Relaxed structures from a DFT study of these cases:
- Al on Zn's site with added H near the interface of amorphous Al2O3 on amorphous InGaZn4O7
- Al on Zn's site near the interface of amorphous Al2O3 on amorphous InGaZn4O7

They can include metastable forms and reference structures, such as a clean host or a free molecule. Learned potentials proposed many of the starting structures, and made any amorphous part.

A periodic cell (Al52Ga11HIn11O155Zn44, charge +1), relaxed in r2SCAN:
274
Lattice="11 0 0 0 11 0 0 0 25.5228" pbc="T T T"
O 2.176 0.311 0.027
Zn 3.561 4.384 0.042
Al 3.614 1.347 0.054
Zn 0.545 1.319 0.182
O 5.508 3.883 0.168
O 8.561 7.76 0.194
Al 10.674 4.58 0.349
Zn 2.284 6.931 0.326
Zn 10.525 7.907 0.433
Zn 5.092 8.644 0.386
Ga 6.644 0.506 0.517
O 7.001 9.736 0.599
In 7.56 5.834 0.659
O 3.207 8.819 0.786
Zn 8.62 2.316 1.42
O 2.99 5.592 1.45
O 6.02 7.21 1.453
O 3.955 1.869 1.713
O 10.422 1.554 1.833
O 6.876 1.374 2.132
O 7.753 3.997 2.068
O 10.832 4.476 2.147
O 0.853 7.612 2.095
In 7.75 8.473 2.143
In 5.694 3.193 2.249
Zn 4.462 6.518 2.375
Zn 1.331 5.722 2.56
O 8.704 6.628 2.615
Zn 2.362 8.875 2.61
Zn 10.733 10.891 2.782
O 9.54 9.38 2.98
Ga 3.06 0.939 3.055
Zn 0.335 2.781 3.143
O 1.685 10.658 3.061
O 4.881 4.874 3.322
Zn 10.463 7.675 3.523
In 8.931 4.821 3.648
O 3.801 7.9 3.627
O 6.972 9.616 3.697
Zn 6.328 0.604 3.848
O 2.146 2.414 3.801
O 4.412 10.959 3.824
O 5.4 2.478 4.366
O 1.935 5.467 4.434
Zn 5.258 8.963 4.435
In 3.4 3.858 4.612
Ga 8.68 10.04 4.635
O 10.209 3.362 4.719
O 10.33 0.163 4.795
Zn 5.737 5.771 4.822
O 0.923 8.355 4.852
O 9.937 6.295 5.078
Zn 2.613 7.299 5.077
Zn 1.08 10.307 5.165
O 7.545 4.985 5.292
O 7.729 0.496 5.406
O 6.364 7.386 5.569
Zn 4.319 0.527 5.701
Zn 9.545 1.631 5.842
In 0.391 4.833 5.757
O 8.926 8.658 5.837
Ga 8.134 6.869 5.921
In 6.297 3.239 6.12
O 4.598 4.68 6.08
O 2.466 0.24 6.184
O 5.091 9.768 6.208
In 10.766 7.947 6.604
O 1.82 3.569 6.67
O 3.288 7.72 6.832
Zn 6.681 10.768 6.905
Zn 1.541 1.636 7.033
O 8.238 2.662 6.99
O 5.458 1.458 7.057
H 8.49 3.584 7.152
Zn 5.376 8.164 7.251
Zn 2.848 9.594 7.409
O 0.589 6.157 7.451
O 0.811 9.482 7.466
O 10.698 1.482 7.598
O 8.739 6.869 7.746
Zn 4.708 5.173 7.958
O 6.297 4.076 8.14
Zn 2.36 6.805 8.229
O 6.785 9.605 8.433
Ga 2.05 3.836 8.517
O 5.628 6.775 8.544
Zn 4.269 1.167 8.581
Zn 0.077 10.803 8.632
Zn 10.01 2.776 8.838
O 2.593 2.103 8.869
Zn 6.981 2.453 8.861
Zn 7.347 5.648 8.859
O 3.882 10.289 8.921
Zn 10.269 5.72 8.956
O 3.159 5.139 9.122
In 8.375 8.498 9.167
O 8.849 4.401 9.27
O 0.489 3.991 9.474
O 9.538 10.14 9.686
O 5.712 1.405 9.936
O 2.367 7.74 9.851
O 8.566 2.023 10.033
Zn 5.711 10.213 10.071
O 10.435 7.146 10.25
O 1.184 10.988 10.245
O 7.551 7.047 10.421
Zn 5.539 7.278 10.408
In 2.863 9.614 10.693
Ga 8.564 0.353 10.816
In 2.163 1.709 10.981
Ga 8.43 3.675 11.114
Ga 1.082 7.281 11.051
Zn 3.48 5.125 11.229
O 6.606 3.911 11.289
O 4.778 8.838 11.252
O 7.19 10.334 11.339
Ga 5.404 2.474 11.397
Zn 0.446 4.42 11.445
Zn 10.81 10.014 11.424
O 3.708 3.199 11.48
O 3.51 0.324 11.802
O 9.613 4.936 11.813
Zn 8.987 6.963 11.756
O 4.955 6.142 11.947
O 1.721 5.795 12.042
O 1.204 8.828 12.037
O 9.79 0.458 12.161
O 0.732 2.662 12.163
O 9.412 8.672 12.636
Zn 6.479 5.3 12.763
O 8.442 2.642 12.852
Zn 4.745 7.847 12.993
Zn 7.739 9.577 13.032
O 5.645 1.628 13.116
Ga 10.182 2.003 13.143
Al 4.135 0.527 13.413
O 8.011 6.24 13.59
Zn 0.019 8.589 13.691
Zn 9.668 5.282 13.789
O 3.014 7.535 13.87
Al 2.006 6.078 14.027
Ga 7.114 2.423 14.11
Zn 4.312 3.267 14.076
O 6.356 8.326 14.101
Zn 1.582 2.67 14.156
O 2.72 4.427 14.212
O 0.209 6.667 14.199
O 3.206 1.66 14.281
O 6.188 4.077 14.319
O 4.237 9.979 14.328
O 0.208 1.233 14.406
O 10.496 3.708 14.379
O 7.209 10.652 14.596
O 1.244 9.619 14.832
Al 2.865 8.917 14.943
Al 7.583 7.311 14.969
Al 5.795 9.766 15.258
Al 0.367 10.99 15.555
O 7.808 1.897 15.75
O 9.075 7.807 15.827
O 9.711 10.411 15.947
Al 8.133 0.187 15.971
O 4.337 5.698 15.999
O 1.798 6.008 15.961
Al 0.158 6.718 16.036
O 4.59 3.25 16.145
Al 10.743 3.761 16.104
Al 2.945 4.449 16.136
Al 5.891 4.78 16.054
O 1.483 3.252 16.243
O 6.818 6.376 16.222
O 5.325 0.16 16.55
O 10.092 5.406 16.567
O 3.193 8.411 16.59
O 6.399 8.908 16.698
O 7.389 4.152 16.978
Al 9.731 8.96 16.972
O 0.901 0.53 17.059
Al 4.83 1.786 17.1
O 0.333 8.19 17.067
O 9.843 2.853 17.245
Al 3.52 6.497 17.412
Al 1.609 1.996 17.525
Al 7.951 2.525 17.53
Al 8.543 5.365 17.536
O 7.737 0.042 17.72
Al 6.425 7.462 17.797
Al 1.924 8.652 17.83
O 3.279 1.538 17.933
O 3.054 4.733 17.92
Al 6.084 10.254 17.979
O 6.155 2.335 18.201
O 5.032 6.548 18.433
O 7.788 6.606 18.562
O 2.426 7.199 18.629
O 9.467 9.433 18.668
O 2.215 10.038 18.839
O 1.087 2.941 18.919
O 8.773 1.912 19.112
Al 10.192 3.075 19.106
O 9.174 4.581 19.09
O 5.973 8.823 19.074
Al 8.937 0.149 19.245
Al 3.323 0.348 19.249
O 5.084 0.136 19.325
Al 2.499 4.183 19.475
Al 5.736 3.099 19.718
O 3.934 3.11 20.101
O 6.455 4.692 20.056
O 1.133 5.293 20.073
Al 5.191 5.932 20.085
O 0.722 8.409 20.147
Al 9.994 8.506 20.066
Al 8.184 5.623 20.152
O 10.669 0.254 20.265
Al 2.019 6.961 20.336
Al 1.179 10.143 20.421
O 9.332 6.994 20.474
O 3.568 5.584 20.642
Al 5.035 8.649 20.572
O 7.748 10.806 20.56
O 2.442 0.427 20.792
Al 6.097 0.347 20.859
O 10.529 3.032 20.948
O 3.303 8.343 20.983
O 5.898 2.071 21.149
O 5.851 7.163 21.195
Al 0.567 4.364 21.429
Al 10.737 1.43 21.674
O 9.515 9.189 21.653
O 5.295 9.989 21.668
Al 4.249 2.634 21.846
O 8.365 5.546 22.031
O 2.182 3.762 22.059
O 1.825 6.64 22.147
Al 9.021 7.296 22.197
Al 8.396 10.486 22.233
O 0.952 10.063 22.363
O 9.229 1.129 22.531
Al 3.281 5.339 22.512
Al 2.347 0.318 22.583
O 3.956 1.151 22.781
O 4.707 4.085 22.819
Al 2.964 8.077 22.752
O 6.832 0.324 23.012
O 1.059 1.609 22.951
O 10.785 4.812 22.975
O 7.629 7.933 23.023
Al 5.967 7.224 23.09
O 4.202 6.837 23.171
Al 8.952 4.579 23.344
O 10.425 7.494 23.292
O 7.548 3.38 23.406
Al 10.61 9.313 23.376
Al 5.067 10.573 23.394
O 3.253 9.851 23.503
Al 7.896 1.661 23.559
Al 0.807 6.357 23.661
Al 1.635 3.261 23.781
O 8.959 9.95 23.905
Al 6.035 4.218 24
O 2.279 5.097 24.104
O 5.755 8.874 24.108
O 6.52 5.883 24.224
O 1.925 7.871 24.23
Al 7.698 8.891 24.566
O 3.007 2.73 24.771
Al 2.118 9.568 25.023
O 5.045 0.415 25.1
O 0.384 3.157 25.117
O 9.066 4.74 25.132
O 0.292 9.551 25.094
O 8.016 1.482 25.289
O 0.345 6.144 25.44

A periodic cell (Al52Ga11HIn11O155Zn44, charge -1), relaxed in r2SCAN:
274
Lattice="11 0 0 0 11 0 0 0 25.5228" pbc="T T T"
Al 3.597 1.349 0.052
Zn 3.536 4.367 0.079
Zn 0.545 1.343 0.221
O 5.468 3.865 0.163
O 8.54 7.752 0.167
Al 10.654 4.585 0.343
Zn 2.231 6.958 0.364
Zn 5.058 8.619 0.395
Ga 6.599 0.494 0.528
Zn 10.491 7.898 0.518
O 6.973 9.724 0.595
In 7.536 5.791 0.657
O 3.165 8.824 0.787
Zn 8.604 2.299 1.384
O 2.934 5.592 1.439
O 5.96 7.177 1.425
O 3.934 1.858 1.702
O 10.39 1.54 1.819
O 7.737 3.959 1.922
O 6.834 1.368 2.138
O 10.808 4.455 2.129
O 0.794 7.605 2.149
In 7.723 8.407 2.128
In 5.694 3.193 2.354
Zn 4.43 6.47 2.402
O 8.637 6.546 2.522
Zn 1.295 5.706 2.589
Zn 2.339 8.88 2.644
Zn 10.707 10.881 2.792
O 9.514 9.358 2.945
O 1.644 10.66 3.044
Ga 3.045 0.939 3.065
Zn 0.303 2.765 3.168
O 4.781 4.819 3.319
In 8.896 4.761 3.603
O 3.735 7.847 3.627
Zn 10.432 7.691 3.656
O 6.926 9.528 3.654
O 4.37 10.811 3.688
Zn 6.253 0.474 3.76
O 2.105 2.407 3.779
O 1.884 5.462 4.448
Zn 5.207 8.9 4.417
O 5.07 2.323 4.466
Ga 8.63 10.051 4.579
O 10.213 3.358 4.727
In 3.363 3.827 4.695
O 7.229 4.286 4.698
O 10.267 0.191 4.787
Zn 5.844 5.644 4.831
O 0.891 8.368 4.929
O 9.787 6.242 5.053
Zn 2.571 7.263 5.112
Zn 1.037 10.352 5.213
O 7.594 0.458 5.293
O 6.423 7.326 5.506
Zn 4.362 0.625 5.559
In 0.319 4.875 5.771
O 8.982 8.698 5.754
Zn 9.456 1.643 5.882
O 2.518 0.334 6.07
O 4.631 4.675 6.091
Ga 8.206 7.004 6.136
In 6.375 3.093 6.159
O 5.003 9.735 6.179
O 1.833 3.627 6.65
H 7.803 5.582 6.841
O 3.308 7.711 6.838
In 10.811 8.11 6.771
Zn 1.557 1.693 6.923
Zn 6.631 10.734 6.868
O 5.449 1.371 7.082
O 8.222 2.444 7.157
Zn 5.386 8.073 7.179
Zn 3.012 9.672 7.284
O 0.641 6.208 7.423
O 0.939 9.672 7.435
O 10.771 1.569 7.571
O 9.161 7.351 7.908
Zn 4.663 5.079 7.966
O 6.156 3.894 8.219
Zn 2.39 6.822 8.25
O 6.752 9.579 8.394
Zn 9.721 2.949 8.5
Ga 1.959 3.865 8.512
O 5.655 6.704 8.523
Zn 4.248 1.229 8.581
Zn 7.283 5.521 8.584
Zn 0.156 10.959 8.64
Zn 7.021 2.253 8.754
O 2.597 2.172 8.916
O 3.89 10.34 8.911
Zn 10.249 5.873 8.959
O 3.122 5.131 9.154
O 8.794 4.575 9.294
O 0.382 4.06 9.403
In 8.348 8.662 9.352
O 9.628 10.26 9.698
O 2.417 7.745 9.886
O 5.724 1.367 9.963
Zn 5.718 10.246 10.035
O 8.604 2.111 10.064
O 1.224 0.025 10.287
O 10.528 7.131 10.403
Zn 5.598 7.271 10.381
O 7.566 7.127 10.487
In 2.893 9.649 10.658
Ga 8.643 0.45 10.828
In 2.196 1.747 11.002
Ga 8.43 3.752 11.048
Ga 1.173 7.293 11.13
Zn 3.509 5.127 11.199
O 4.817 8.858 11.22
O 7.315 10.281 11.228
O 6.62 3.931 11.343
Ga 5.46 2.484 11.384
Zn 0.431 4.448 11.351
Zn 10.856 10.043 11.429
O 3.767 3.215 11.588
O 3.531 0.34 11.814
O 9.623 4.934 11.843
Zn 9.021 6.968 11.763
O 4.962 6.161 11.942
O 1.761 5.771 12.085
O 1.262 8.87 12.077
O 9.816 0.465 12.222
O 0.761 2.715 12.173
O 9.434 8.683 12.677
Zn 6.498 5.333 12.757
O 8.461 2.662 12.874
Zn 4.749 7.87 12.95
Zn 7.764 9.601 12.997
O 5.679 1.616 13.12
Ga 10.202 2.048 13.145
Al 4.155 0.549 13.415
O 8.023 6.244 13.618
Zn 0.046 8.608 13.695
Zn 9.684 5.296 13.787
O 3.038 7.54 13.884
Zn 4.316 3.296 13.987
Al 2.032 6.079 14.025
Ga 7.129 2.446 14.103
Zn 1.602 2.693 14.146
O 6.354 8.333 14.092
O 2.731 4.434 14.248
O 0.243 6.683 14.232
O 3.229 1.678 14.294
O 6.184 4.089 14.317
O 4.245 9.995 14.326
O 0.225 1.274 14.424
O 10.523 3.741 14.399
O 7.224 10.639 14.591
Al 2.878 8.934 14.938
O 1.26 9.644 14.85
Al 7.579 7.325 14.967
Al 5.802 9.762 15.241
Al 0.377 0.017 15.555
O 7.798 1.897 15.759
O 9.042 7.834 15.851
O 9.722 10.433 15.95
Al 8.134 0.19 15.965
Al 5.894 4.78 16.039
O 4.351 5.701 16.009
O 1.841 6.025 16.003
O 4.592 3.255 16.141
Al 10.761 3.779 16.115
Al 2.983 4.425 16.144
Al 0.202 6.718 16.057
O 6.825 6.379 16.227
O 1.495 3.261 16.262
O 5.327 0.166 16.545
O 10.111 5.428 16.591
O 3.194 8.431 16.59
O 6.359 8.904 16.695
O 7.393 4.16 16.967
Al 9.735 8.977 16.966
O 0.898 0.54 17.073
Al 4.83 1.789 17.084
O 0.336 8.204 17.065
O 9.848 2.867 17.242
Al 3.49 6.494 17.395
Al 1.612 2.003 17.534
Al 7.952 2.538 17.518
Al 8.534 5.388 17.523
O 7.733 0.017 17.713
Al 6.405 7.462 17.79
Al 1.927 8.666 17.824
O 3.282 1.536 17.932
O 3.067 4.723 17.933
Al 6.072 10.254 17.974
O 6.156 2.334 18.192
O 5.005 6.566 18.433
O 7.765 6.607 18.567
O 2.405 7.203 18.621
O 9.473 9.434 18.666
O 2.21 10.043 18.845
O 1.083 2.94 18.93
O 8.769 1.907 19.092
Al 10.183 3.078 19.099
O 9.155 4.581 19.08
O 5.971 8.826 19.075
Al 8.926 0.144 19.236
O 5.079 0.137 19.331
Al 3.32 0.353 19.257
Al 2.499 4.188 19.49
Al 5.725 3.088 19.709
O 6.434 4.685 20.038
O 3.926 3.092 20.099
O 1.114 5.298 20.059
Al 8.166 5.623 20.143
Al 5.172 5.925 20.071
Al 9.986 8.502 20.063
O 0.713 8.414 20.151
O 10.657 0.258 20.264
Al 2.004 6.963 20.33
Al 1.164 10.147 20.427
O 9.327 6.988 20.463
O 3.55 5.57 20.63
Al 5.024 8.636 20.564
O 7.74 10.805 20.551
O 2.429 0.422 20.797
Al 6.091 0.339 20.879
O 10.505 3.035 20.938
O 3.292 8.331 20.974
O 5.896 2.068 21.143
O 5.837 7.149 21.184
Al 0.547 4.369 21.418
O 9.495 9.183 21.64
Al 10.719 1.435 21.671
O 5.277 9.972 21.662
Al 4.247 2.625 21.844
O 2.161 3.763 22.036
O 8.341 5.544 22.012
O 1.811 6.637 22.137
Al 9.004 7.295 22.188
Al 8.388 10.48 22.226
O 0.924 10.069 22.371
O 9.208 1.13 22.523
Al 3.261 5.329 22.511
Al 2.327 0.32 22.593
Al 2.952 8.066 22.749
O 3.946 1.141 22.765
O 4.691 4.079 22.805
O 1.043 1.62 22.929
O 6.81 0.317 22.977
O 10.763 4.815 22.953
O 7.608 7.936 23.008
Al 5.953 7.211 23.087
O 4.189 6.824 23.155
Al 8.927 4.577 23.327
O 10.413 7.488 23.267
O 7.522 3.372 23.399
Al 10.595 9.298 23.398
Al 5.044 10.551 23.392
O 3.235 9.84 23.489
Al 7.866 1.653 23.551
Al 0.793 6.356 23.664
Al 1.619 3.268 23.773
O 8.94 9.945 23.895
Al 6.002 4.206 24.013
O 2.253 5.086 24.088
O 5.729 8.86 24.104
O 6.508 5.869 24.203
O 1.915 7.862 24.222
Al 7.677 8.886 24.567
O 2.992 2.727 24.751
Al 2.091 9.561 25.02
O 5.019 0.405 25.08
O 0.369 3.162 25.103
O 9.066 4.752 25.09
O 0.27 9.518 25.106
O 7.974 1.444 25.272
O 0.326 6.154 25.438
O 2.15 0.317 25.492

A periodic cell (Al52Ga11HIn11O155Zn44, charge -1), relaxed in r2SCAN:
274
Lattice="11 0 0 0 11 0 0 0 25.5228" pbc="T T T"
Al 3.602 1.352 0.032
Zn 3.534 4.402 0.064
Zn 0.53 1.324 0.192
O 5.494 3.916 0.177
O 8.54 7.742 0.158
Al 10.66 4.579 0.342
Zn 2.186 6.986 0.429
Zn 5.055 8.62 0.374
Ga 6.62 0.485 0.509
Zn 10.482 7.898 0.464
O 6.985 9.717 0.573
In 7.517 5.781 0.676
O 3.179 8.85 0.801
Zn 8.593 2.275 1.437
O 5.957 7.187 1.411
O 2.946 5.594 1.459
O 3.933 1.866 1.688
O 10.402 1.521 1.801
O 6.839 1.346 2.111
O 7.722 3.937 2.061
O 10.834 4.465 2.122
O 0.859 7.588 2.102
In 7.725 8.419 2.114
In 5.662 3.181 2.305
Zn 4.433 6.499 2.4
O 8.584 6.529 2.51
Zn 1.324 5.671 2.639
Zn 2.36 8.898 2.673
Zn 10.722 10.872 2.798
O 9.536 9.324 2.941
O 1.669 10.688 2.994
Ga 3.038 0.959 3.054
Zn 0.323 2.754 3.136
O 4.822 4.861 3.352
In 8.931 4.789 3.622
Zn 10.52 7.7 3.578
O 3.775 7.882 3.649
O 6.945 9.554 3.642
Zn 6.301 0.592 3.834
O 2.153 2.443 3.791
O 4.389 10.958 3.791
O 5.462 2.479 4.395
Zn 5.253 8.943 4.446
O 1.848 5.449 4.518
O 10.139 3.28 4.606
Ga 8.647 10.004 4.59
O 10.287 0.145 4.77
In 3.35 3.865 4.758
Zn 5.75 5.746 4.826
O 0.953 8.408 4.854
O 9.927 6.332 4.981
Zn 2.582 7.265 5.121
O 7.676 0.445 5.294
O 7.564 4.989 5.269
Zn 1.009 10.351 5.285
O 6.386 7.38 5.555
Zn 4.328 0.567 5.66
Zn 9.444 1.616 5.843
O 8.939 8.664 5.819
In 0.251 4.758 5.877
Ga 8.166 6.856 5.891
O 4.67 4.68 6.106
O 2.479 0.291 6.163
In 6.449 3.236 6.174
O 5.111 9.8 6.189
In 10.779 7.984 6.618
O 1.945 3.598 6.653
O 3.333 7.769 6.828
Zn 6.685 10.873 6.9
O 5.383 1.486 7.036
Zn 1.551 1.691 7.028
O 8.135 2.343 7.134
H 10.06 4.252 7.143
Zn 5.41 8.19 7.226
O 0.692 6.294 7.446
O 0.813 9.574 7.418
Zn 2.885 9.643 7.371
O 10.729 1.505 7.55
O 8.777 6.904 7.722
Zn 4.753 5.16 7.978
O 6.312 4.064 8.206
Zn 2.425 6.849 8.239
Zn 9.683 2.996 8.355
O 6.8 9.672 8.416
Ga 2.05 3.878 8.52
O 5.661 6.805 8.532
Zn 4.252 1.201 8.571
Zn 0.07 10.9 8.616
Zn 7.017 2.356 8.801
Zn 7.361 5.657 8.842
O 2.6 2.15 8.913
Zn 10.332 5.721 8.894
O 3.888 10.315 8.917
O 3.204 5.156 9.136
In 8.377 8.529 9.118
O 8.831 4.518 9.383
O 0.515 4.089 9.467
O 9.559 10.15 9.679
O 5.7 1.418 9.937
O 2.441 7.738 9.894
O 8.61 2.071 10.043
Zn 5.739 10.259 10.064
O 10.482 7.148 10.238
O 1.194 10.992 10.24
O 7.566 7.126 10.424
Zn 5.562 7.318 10.392
In 2.879 9.642 10.681
Ga 8.604 0.405 10.791
In 2.152 1.733 10.976
Ga 1.116 7.278 11.049
Ga 8.468 3.696 11.084
Zn 3.499 5.145 11.199
O 4.806 8.882 11.252
O 7.216 10.403 11.34
Ga 5.436 2.498 11.388
O 6.64 3.913 11.353
Zn 0.443 4.434 11.392
Zn 10.815 9.993 11.377
O 3.739 3.224 11.569
Zn 9.031 6.956 11.705
O 3.487 0.347 11.819
O 9.635 4.958 11.862
O 4.973 6.169 11.935
O 1.215 8.831 12.039
O 1.741 5.803 12.069
O 9.812 0.433 12.17
O 0.745 2.686 12.18
O 9.418 8.652 12.647
Zn 6.503 5.324 12.754
O 8.474 2.65 12.88
Zn 4.75 7.866 12.969
Zn 7.764 9.599 13.001
O 5.648 1.637 13.128
Ga 10.198 1.99 13.118
Al 4.128 0.56 13.418
O 8.012 6.246 13.618
Zn 0.034 8.601 13.676
Zn 9.677 5.304 13.8
O 3.033 7.553 13.884
Zn 4.303 3.296 13.995
Al 2.022 6.095 14.012
Ga 7.122 2.442 14.1
Zn 1.574 2.708 14.147
O 6.348 8.339 14.1
O 2.725 4.45 14.239
O 0.242 6.692 14.242
O 3.2 1.687 14.299
O 6.186 4.089 14.319
O 4.236 10.008 14.33
O 0.198 1.27 14.431
O 10.542 3.756 14.4
O 7.226 10.644 14.599
O 1.249 9.644 14.831
Al 2.871 8.944 14.939
Al 7.574 7.327 14.965
Al 5.797 9.774 15.24
Al 0.374 0.012 15.555
O 7.797 1.904 15.759
O 9.032 7.844 15.852
Al 8.134 0.197 15.97
Al 5.895 4.786 16.038
O 4.353 5.707 16.009
O 1.848 6.035 16.01
O 9.72 10.437 15.96
O 4.588 3.261 16.138
Al 10.76 3.789 16.116
Al 2.978 4.436 16.14
Al 0.209 6.723 16.064
O 6.827 6.384 16.233
O 1.494 3.27 16.264
O 5.326 0.177 16.545
O 10.111 5.439 16.599
O 3.187 8.444 16.591
O 6.345 8.91 16.697
O 7.393 4.166 16.969
Al 9.73 8.979 16.968
O 0.912 0.539 17.065
Al 4.829 1.798 17.085
O 0.334 8.212 17.068
O 9.848 2.874 17.243
Al 3.486 6.5 17.393
Al 1.613 2.009 17.53
Al 7.953 2.547 17.517
Al 8.529 5.399 17.523
O 7.731 0.02 17.717
Al 6.403 7.47 17.791
Al 1.925 8.675 17.828
O 3.283 1.547 17.936
O 3.068 4.728 17.934
Al 6.068 10.259 17.97
O 6.155 2.344 18.192
O 5.002 6.574 18.433
O 7.762 6.615 18.573
O 2.406 7.21 18.624
O 9.473 9.439 18.669
O 2.214 10.05 18.85
O 1.083 2.944 18.929
O 8.771 1.911 19.092
Al 10.183 3.086 19.099
O 9.153 4.587 19.081
O 5.973 8.834 19.077
Al 8.927 0.149 19.235
O 5.08 0.145 19.327
Al 3.321 0.363 19.259
Al 2.496 4.191 19.489
Al 5.725 3.095 19.711
O 6.434 4.691 20.043
O 3.926 3.097 20.105
O 1.115 5.305 20.066
Al 8.167 5.63 20.145
Al 5.172 5.932 20.069
Al 9.992 8.508 20.064
O 0.719 8.421 20.154
O 10.664 0.265 20.265
Al 2.009 6.97 20.334
Al 1.171 10.154 20.43
O 9.334 6.992 20.464
O 3.552 5.574 20.631
Al 5.026 8.642 20.564
O 7.746 10.81 20.554
O 2.437 0.429 20.802
Al 6.096 0.343 20.866
O 10.507 3.043 20.94
O 3.298 8.333 20.98
O 5.899 2.07 21.143
O 5.841 7.154 21.181
Al 0.544 4.378 21.424
O 9.506 9.191 21.642
Al 10.725 1.443 21.669
O 5.284 9.982 21.658
Al 4.253 2.624 21.846
O 2.16 3.771 22.039
O 8.349 5.55 22.017
O 1.816 6.644 22.143
Al 9.016 7.298 22.188
Al 8.393 10.485 22.228
O 0.933 10.073 22.371
O 9.216 1.134 22.525
Al 3.264 5.331 22.509
Al 2.332 0.321 22.598
O 3.95 1.145 22.774
O 4.695 4.08 22.808
Al 2.962 8.063 22.758
O 1.049 1.624 22.931
O 6.821 0.32 22.987
O 10.759 4.822 22.964
O 7.616 7.944 22.995
Al 5.961 7.214 23.077
O 4.199 6.819 23.154
Al 8.924 4.587 23.344
O 10.424 7.496 23.272
O 7.523 3.377 23.395
Al 10.601 9.308 23.387
Al 5.053 10.554 23.387
O 3.245 9.835 23.486
Al 7.878 1.66 23.554
Al 0.807 6.36 23.671
Al 1.63 3.269 23.774
O 8.948 9.947 23.896
Al 6.011 4.218 24.004
O 2.256 5.089 24.089
O 5.734 8.859 24.09
O 6.529 5.875 24.193
O 1.934 7.854 24.243
Al 7.684 8.882 24.556
O 3.018 2.748 24.748
Al 2.104 9.562 25.02
O 5.028 0.406 25.077
O 0.382 3.161 25.102
O 9.049 4.725 25.123
O 0.28 9.525 25.099
O 7.991 1.466 25.275
O 0.313 6.15 25.428
O 2.155 0.329 25.451
